Relaxed structures from a DFT study of the etch step CH3Cl(g) → CH3 (on 1 N) + Cl (on 1 Si) (CH3Cl breaking its C-Cl bond) on bare β-Si3N4(0001)

They can include metastable forms and reference structures, such as a clean host or a free molecule. Learned potentials proposed many of the starting structures, and made any amorphous part.

A slab (CClH21N60Si45), relaxed in r2SCAN+rVV10 with the first 60 atoms held:
128
Lattice="13.1581 0 0 -6.5791 11.3953 0 0 0 22.5" pbc="T T F"
H 10.907 0.976 6
H 6.859 1.361 6
H 1.971 1.461 6
H 4.328 4.775 6
H 0.28 5.159 6
H 8.55 5.26 6
H -2.251 8.573 6
H 6.859 8.958 6
H 1.971 9.058 6
H 4.546 1.866 6.36
H -0.657 2.727 6.36
H 9.269 3.005 6.359
H -2.033 5.664 6.36
H 5.922 6.525 6.36
H 2.689 6.803 6.359
H 4.546 9.463 6.36
H -0.657 10.323 6.36
H -3.89 10.602 6.359
N 8.772 0 7.197
Si 10.487 0.212 7.197
Si 7.731 1.379 7.197
Si 1.52 2.207 7.197
N -0.203 2.392 7.197
N 4.609 2.426 7.197
N 8.752 2.779 7.197
N 2.193 3.798 7.197
Si 3.908 4.011 7.197
Si 1.152 5.177 7.197
Si 8.099 6.006 7.197
N -1.97 6.225 7.197
N 6.376 6.191 7.197
N 2.173 6.577 7.197
N -4.386 7.597 7.197
Si -2.672 7.809 7.197
Si 7.731 8.975 7.197
Si 1.52 9.804 7.197
N -0.203 9.989 7.197
N 4.609 10.023 7.197
N -4.406 10.375 7.197
N 4.386 0 8.649
N 10.985 1.02 8.649
N 1.97 1.372 8.649
N 6.783 1.406 8.649
Si 5.059 1.591 8.649
Si -1.152 2.42 8.649
Si 9.251 3.586 8.649
N -2.193 3.799 8.649
N 4.406 4.818 8.649
N 0.203 5.205 8.649
N 8.549 5.171 8.649
Si -1.52 5.389 8.649
Si 5.427 6.218 8.649
Si 2.672 7.384 8.649
N 4.386 7.597 8.649
N -2.173 8.617 8.649
N 1.97 8.969 8.649
N 6.782 9.003 8.649
Si 5.059 9.188 8.649
Si -1.152 10.017 8.649
Si -3.908 11.183 8.649
Si 10.504 0.188 10.073
Si 7.749 1.404 10.069
Si 1.486 2.193 10.107
N -0.234 2.354 10.113
N 4.656 2.416 10.114
N 8.735 2.821 10.111
N 2.195 3.788 10.12
Si 3.918 3.982 10.067
Si 1.169 5.195 10.07
Si 8.066 6.006 10.071
N -1.927 6.215 10.112
N 6.345 6.159 10.114
N 2.158 6.617 10.111
N -4.384 7.597 10.122
Si -2.653 7.78 10.071
Si 7.748 9.001 10.069
Si 1.489 9.804 10.072
N -0.234 9.953 10.116
N 4.655 10.014 10.114
N -4.416 10.414 10.11
N 2.193 11.394 10.116
N 10.895 1.039 11.541
N 6.821 1.325 11.546
N 4.32 4.83 11.535
N 0.234 5.123 11.535
N 8.593 5.233 11.541
N -2.249 8.616 11.549
N 6.812 8.915 11.539
N 2.019 9.039 11.547
N 4.392 0 11.602
N 2.005 1.418 11.591
Si 5.088 1.581 11.629
Si -1.165 2.419 11.639
Si 9.252 3.611 11.629
N 10.959 3.802 11.575
Si -1.493 5.371 11.631
Si 5.398 6.205 11.633
Si 2.662 7.405 11.637
N 4.38 7.597 11.593
Si 5.078 9.174 11.635
Si -1.172 9.998 11.639
Si -3.904 11.202 11.626
Si 7.969 1.469 12.785
Si 3.847 3.779 12.774
Si 1.378 5.246 12.777
Si 7.9 6.13 12.795
Si -2.709 7.55 12.786
Si -5.2 9.018 12.776
Si 1.334 9.961 12.793
Si 3.885 11.377 12.79
Si 1.343 2.258 12.947
N -0.262 2.373 13.033
N 4.661 2.418 13.029
N 8.759 2.836 13.041
N -1.929 6.179 13.043
N 6.321 6.171 13.042
N 2.166 6.618 13.033
N -0.247 9.983 13.05
N 4.654 9.997 13.041
N -4.346 10.346 13.012
N 2.189 3.796 13.24
N 8.781 0.003 13.259
N 8.771 7.562 13.264
H 4.056 1.302 14.731
Cl 1.697 1.247 14.962
H -3.175 11.034 14.961
C 3.389 0.665 15.311
H 3.496 0.776 16.385

A slab (CClH21N60Si45), relaxed in r2SCAN+rVV10 with the first 60 atoms held:
128
Lattice="13.1581 0 0 -6.5791 11.3953 0 0 0 22.5" pbc="T T F"
H 10.907 0.976 6
H 6.859 1.361 6
H 1.971 1.461 6
H 4.328 4.775 6
H 0.28 5.159 6
H 8.55 5.26 6
H -2.251 8.573 6
H 6.859 8.958 6
H 1.971 9.058 6
H 4.546 1.866 6.36
H -0.657 2.727 6.36
H 9.269 3.005 6.359
H -2.033 5.664 6.36
H 5.922 6.525 6.36
H 2.689 6.803 6.359
H 4.546 9.463 6.36
H -0.657 10.323 6.36
H -3.89 10.602 6.359
N 8.772 0 7.197
Si 10.487 0.212 7.197
Si 7.731 1.379 7.197
Si 1.52 2.207 7.197
N -0.203 2.392 7.197
N 4.609 2.426 7.197
N 8.752 2.779 7.197
N 2.193 3.798 7.197
Si 3.908 4.011 7.197
Si 1.152 5.177 7.197
Si 8.099 6.006 7.197
N -1.97 6.225 7.197
N 6.376 6.191 7.197
N 2.173 6.577 7.197
N -4.386 7.597 7.197
Si -2.672 7.809 7.197
Si 7.731 8.975 7.197
Si 1.52 9.804 7.197
N -0.203 9.989 7.197
N 4.609 10.023 7.197
N -4.406 10.375 7.197
N 4.386 0 8.649
N 10.985 1.02 8.649
N 1.97 1.372 8.649
N 6.783 1.406 8.649
Si 5.059 1.591 8.649
Si -1.152 2.42 8.649
Si 9.251 3.586 8.649
N -2.193 3.799 8.649
N 4.406 4.818 8.649
N 0.203 5.205 8.649
N 8.549 5.171 8.649
Si -1.52 5.389 8.649
Si 5.427 6.218 8.649
Si 2.672 7.384 8.649
N 4.386 7.597 8.649
N -2.173 8.617 8.649
N 1.97 8.969 8.649
N 6.782 9.003 8.649
Si 5.059 9.188 8.649
Si -1.152 10.017 8.649
Si -3.908 11.183 8.649
Si 10.504 0.188 10.073
Si 7.748 1.404 10.071
Si 1.485 2.198 10.099
N -0.235 2.358 10.114
N 4.657 2.415 10.115
N 8.734 2.823 10.113
N 2.196 3.791 10.12
Si 3.921 3.981 10.07
Si 1.17 5.196 10.069
Si 8.065 6.006 10.072
N -1.926 6.217 10.113
N 6.344 6.157 10.115
N 2.159 6.618 10.111
N -4.386 7.596 10.12
Si -2.655 7.781 10.071
Si 7.748 9 10.069
Si 1.49 9.804 10.072
N -0.233 9.95 10.114
N 4.656 10.014 10.115
N -4.415 10.412 10.11
N 2.194 11.394 10.117
N 10.897 1.039 11.541
N 6.822 1.324 11.547
N 4.319 4.826 11.542
N 0.234 5.123 11.533
N 8.595 5.238 11.544
N -2.255 8.621 11.548
N 6.817 8.922 11.544
N 2.024 9.038 11.547
N 2.004 1.419 11.574
Si 5.088 1.58 11.637
Si -1.166 2.422 11.64
Si 9.25 3.614 11.632
N 10.958 3.804 11.58
Si -1.494 5.374 11.632
Si 5.398 6.201 11.637
Si 2.666 7.405 11.637
N 4.383 7.596 11.594
Si 5.081 9.174 11.636
Si -1.171 9.998 11.637
Si -3.899 11.206 11.621
N -2.185 11.393 11.59
Si 7.964 1.47 12.789
Si 3.852 3.763 12.778
Si 1.385 5.239 12.77
Si 7.903 6.146 12.792
Si -2.705 7.558 12.79
Si -5.194 9.042 12.782
Si 1.335 9.96 12.79
Si 3.881 11.376 12.786
Si 1.345 2.246 12.927
N -0.26 2.375 13.036
N 4.657 2.403 13.038
N 8.76 2.834 13.043
N -1.928 6.184 13.044
N 6.324 6.177 13.044
N 2.171 6.61 13.032
N -0.245 9.973 13.044
N 4.652 9.997 13.041
N -4.363 10.387 13.025
N 2.186 3.786 13.249
N 8.779 0.003 13.259
N 8.774 7.581 13.262
Cl 1.964 1.13 14.831
H 0.392 2.709 15.618
C 1.366 2.394 15.985
H 2.089 3.201 15.995
H 1.298 1.89 16.944
